Relaxed structures from a DFT study of these cases:
- solid W(C5Me5)(CH2SiMe3)O2 (CH2SiMe3 has SMILES C[Si](C)(C)[CH2-]); molecular crystal, 4 formula units per primitive cell
- gaseous W(C5Me5)(CH2SiMe3)O2 (CH2SiMe3 has SMILES C[Si](C)(C)[CH2-]); 4 formula units per primitive cell

They can include metastable forms, forms that only their symmetry keeps from distorting, and reference structures, such as a clean host or a free molecule. Many lattices were held, and may come from another functional.

The crystal (WSiC14H26O2), relaxed in rev-vdW-DF2 with the lattice free:
{"group": "Pnma", "cell": {"a": 9.302, "b": 11.942, "c": 14.386}, "sites": [["C", "4c", 0.0148, 0.75, 0.2192], ["C", "4c", 0.0498, 0.25, 0.6851], ["C", "4c", 0.1405, 0.25, 0.0547], ["C", "4c", 0.2094, 0.75, 0.7444], ["C", "8d", 0.0417, 0.5346, 0.2009], ["C", "8d", 0.0566, 0.6522, 0.1669], ["C", "8d", 0.0735, 0.6201, 0.5844], ["C", "8d", 0.1129, 0.6893, 0.0805], ["C", "8d", 0.1746, 0.6178, 0.0051], ["H", "4c", 0.1051, 0.75, 0.7812], ["H", "4c", 0.1682, 0.25, 0.6865], ["H", "8d", 0.0139, 0.1755, 0.6466], ["H", "8d", 0.0347, 0.1228, 0.3843], ["H", "8d", 0.0623, 0.6094, 0.5087], ["H", "8d", 0.0717, 0.0126, 0.786], ["H", "8d", 0.0798, 0.1761, 0.0791], ["H", "8d", 0.0849, 0.0251, 0.1499], ["H", "8d", 0.102, 0.5248, 0.2664], ["H", "8d", 0.1279, 0.5448, 0.6116], ["H", "8d", 0.1299, 0.5325, 0.0047], ["H", "8d", 0.1574, 0.6543, 0.9358], ["H", "8d", 0.208, 0.1094, 0.514], ["H", "8d", 0.2303, 0.1752, 0.2669], ["O", "8d", 0.2474, 0.1304, 0.8841], ["Si", "4c", 0.1776, 0.75, 0.6145], ["W", "4c", 0.1434, 0.25, 0.9063]]}

A free molecule (14 C, 26 H, 2 O, 1 Si and 1 W atoms), relaxed in rev-vdW-DF2:
44
pbc="F F F"
H 3.15 -2.437 -1.257
H 1.771 -3.56 -1.279
H 2.487 -3.001 -2.808
H -0.767 -3.441 -2.895
H -2.024 -2.699 -1.88
H -0.663 -3.54 -1.117
H 3.579 0.097 -2.827
H 3.088 1.463 -1.799
H 3.622 -0.052 -1.049
H -2.3 1.079 -1.67
H -2.364 0.214 -3.216
H -2.778 -0.632 -1.709
H -0.559 2.497 -1.642
H 0.331 2.408 -3.173
H 1.214 2.618 -1.646
H -2.178 2.593 4.274
H -3.045 2.276 2.752
H -1.664 3.4 2.774
H -2.576 -0.788 3.097
H -0.941 -1.42 3.378
H -1.752 -0.444 4.637
H 1.234 2.314 3.157
H 1.517 0.581 3.416
H 0.702 1.553 4.676
H -1.768 0.753 0.544
H -0.389 1.876 0.566
O -0.17 -2.058 0.965
O 2.031 -0.266 0.999
C 2.219 -2.692 -1.782
C -0.945 -2.888 -1.958
C 3.057 0.369 -1.895
C -2.098 0.11 -2.149
C 0.358 2.109 -2.111
C -2.048 2.454 3.188
C -1.598 -0.556 3.551
C 0.801 1.397 3.589
C 1.274 -1.529 -1.821
C -0.162 -1.615 -1.94
C 1.65 -0.139 -1.912
C -0.664 -0.291 -2.004
C 0.458 0.622 -1.986
C -0.744 0.896 0.936
Si -0.874 1.018 2.828
W 0.527 -0.651 0.199

A free molecule (14 C, 26 H, 2 O, 1 Si and 1 W atoms), relaxed in rev-vdW-DF2:
44
pbc="F F F"
H -0.29 -3.927 1.361
H -1.063 -3.642 2.936
H -1.988 -3.407 1.433
H 2.302 -2.534 2.877
H 2.875 -1.69 1.418
H 1.861 -3.13 1.257
H -3.261 -1.247 3
H -3.394 0.213 1.995
H -3.336 -1.384 1.223
H 1.698 1.951 1.522
H 2.266 1.142 2.992
H 2.789 0.551 1.401
H -1.01 2.216 3.155
H -2.151 1.986 1.811
H -0.502 2.559 1.49
H -1.035 3.193 -3.391
H 0.332 3.04 -4.52
H 0.596 3.696 -2.887
H 2.812 1.572 -2.434
H 2.435 -0.17 -2.554
H 2.526 0.832 -4.026
H -1.719 0.112 -3.659
H -0.394 -1.065 -3.556
H -0.441 0.106 -4.903
H 0.664 1.763 -0.447
H -1.068 1.695 -0.849
O 0.965 -1.647 -1.016
O -1.847 -1.248 -0.903
C -1 -3.279 1.895
C 2.021 -2.223 1.857
C -2.935 -0.783 2.054
C 1.934 0.967 1.954
C -1.1 1.874 2.109
C 0.035 2.943 -3.462
C 2.207 0.822 -2.971
C -0.64 -0.027 -3.826
C -0.567 -1.844 1.872
C 0.797 -1.366 1.888
C -1.442 -0.706 1.99
C 0.753 0.049 1.925
C -0.632 0.46 1.982
C -0.102 1.176 -0.984
Si 0.371 1.197 -2.823
W -0.32 -0.793 -0.191

A free molecule (14 C, 26 H, 2 O, 1 Si and 1 W atoms), relaxed in rev-vdW-DF2:
44
pbc="F F F"
H -2.287 -3.165 -1.407
H -3.211 -3.556 0.061
H -3.565 -2.064 -0.843
H 0.05 -4.451 0.246
H 1.417 -3.38 -0.141
H 0.059 -3.509 -1.268
H -4.104 -1.002 1.883
H -3.358 0.604 2.036
H -3.824 0.001 0.434
H 1.929 -0.455 2.251
H 1.731 -2.134 2.779
H 2.313 -1.786 1.137
H -0.676 0.051 3.939
H -1.468 1.248 2.891
H 0.292 1.026 2.817
H 1.434 4.538 -0.482
H 2.805 4.397 -1.608
H 2.926 3.713 0.031
H 3.699 0.975 -1.212
H 2.598 0.157 -2.356
H 3.513 1.6 -2.867
H -0.518 3.126 -2.538
H 0.031 1.646 -3.351
H 0.875 3.191 -3.65
H 1.47 1.049 0.694
H 0.063 2.125 0.537
O 0.27 -0.895 -1.943
O -1.961 0.711 -1.229
C -2.755 -2.73 -0.513
C 0.325 -3.481 -0.202
C -3.403 -0.296 1.407
C 1.614 -1.454 1.918
C -0.666 0.498 2.93
C 2.243 3.87 -0.819
C 2.972 1.138 -2.025
C 0.375 2.58 -2.881
C -1.756 -2 0.334
C -0.368 -2.361 0.505
C -2.055 -0.921 1.243
C 0.198 -1.456 1.434
C -0.844 -0.56 1.888
C 0.681 1.384 -0.002
Si 1.553 2.233 -1.461
W -0.613 -0.203 -0.601
